Relaxed structures from a DFT study of the aqueous cleavage of the Si-H bond of SiH(SiH3)2-H (a cluster model of silicon) by OH⁻; 6 further explicit waters

They can include metastable forms and fragments. Learned potentials proposed many of the starting structures.

The reactants' complex (21 H, 7 O and 3 Si atoms, charge -1, singlet), relaxed in B3LYP-D4 in a continuum of water:
31
pbc="F F F"
Si 1.165 2.123 2.284
Si 2.011 1.242 0.279
Si 1.92 2.874 -1.406
H 3.427 0.828 0.486
O -1.702 -0.362 1.745
O 0.6 -1.865 2.269
O -1.083 -2.462 -1.477
O -2.836 -2.489 0.419
O -1.817 1.428 -0.384
O 1.148 -2.938 -0.246
O -0.856 -0.077 -2.42
H -0.236 2.582 2.104
H 1.205 1.131 3.388
H 1.989 3.297 2.682
H 1.238 0.05 -0.148
H 2.368 2.329 -2.716
H 0.525 3.367 -1.558
H 2.788 4.03 -1.056
H -1.67 0.327 1.043
H -0.167 -1.275 2.091
H 0.815 -2.251 1.388
H -1.249 -3.113 -2.174
H 0.282 -2.764 -0.763
H -3.696 -2.266 0.033
H -2.181 -2.506 -0.37
H -1.419 0.932 -1.149
H -2.176 -1.115 1.314
H -1.351 2.277 -0.355
H 1.803 -2.352 -0.653
H -0.932 -1.042 -2.074
H 0.089 0.062 -2.578

The products' complex (21 H, 7 O and 3 Si atoms, charge -1, singlet), relaxed in B3LYP-D4 in a continuum of water:
31
pbc="F F F"
Si -2.705 -0.524 1.82
Si -1.97 -0.662 -0.42
Si -1.754 -2.953 -0.944
H 1.775 -1.917 -1.459
O -0.299 2.624 0.345
O 0.697 1.627 2.825
O 0.734 0.62 -2.835
O 3.487 1.084 0.092
O 1.32 -0.388 1.089
O 1.841 2.781 -1.443
O -0.581 0.145 -0.623
H -2.9 0.887 2.26
H -3.997 -1.239 2.029
H -1.708 -1.134 2.745
H -3.086 -0.134 -1.274
H -0.741 -3.608 -0.069
H -3.041 -3.682 -0.753
H -1.323 -3.175 -2.354
H -0.476 1.714 -0.028
H -0.042 1.369 3.396
H 1.941 -2.512 -1.904
H 1.522 2.062 -2.037
H 0.2 0.382 -2.012
H 2.981 1.725 -0.456
H 2.79 0.497 0.458
H 0.585 -0.244 0.408
H 1.322 -1.335 1.29
H 1.365 -0.107 -2.937
H 1.119 2.851 -0.775
H 0.921 0.81 2.313
H 0.023 2.434 1.251

An intermediate (21 H, 7 O and 3 Si atoms, charge -1, singlet), relaxed in B3LYP-D4 in a continuum of water:
31
pbc="F F F"
Si -2.003 0.884 1.808
Si -1.324 0.983 -0.436
Si -0.362 3.28 0.078
H -2.273 1.622 -1.398
O 3.087 -0.205 -0.991
O -0.31 -2.559 0.39
O -0.567 -1.558 -3.14
O 1.601 -2.47 -1.637
O -1.846 -0.728 -0.919
O 2.289 0.768 1.447
O 0.949 -1.374 2.462
H -3.091 1.883 2.03
H -2.528 -0.423 2.31
H -0.894 1.27 2.727
H 0.06 0.613 -0.853
H 0.157 4.006 -1.14
H -1.184 4.347 0.759
H 0.872 3.24 0.955
H 2.892 0.479 -1.649
H 0.422 -2.62 -0.269
H 0.434 -1.806 1.726
H -1.113 -1.271 -2.356
H -1.063 -2.288 -3.54
H 2.121 -1.66 -1.42
H 0.896 -2.163 -2.252
H -0.94 -1.92 -0.034
H -2.805 -0.875 -0.894
H 1.702 1.536 1.35
H 2.779 0.178 -0.13
H 1.732 0.051 1.845
H 0.309 -1.22 3.172
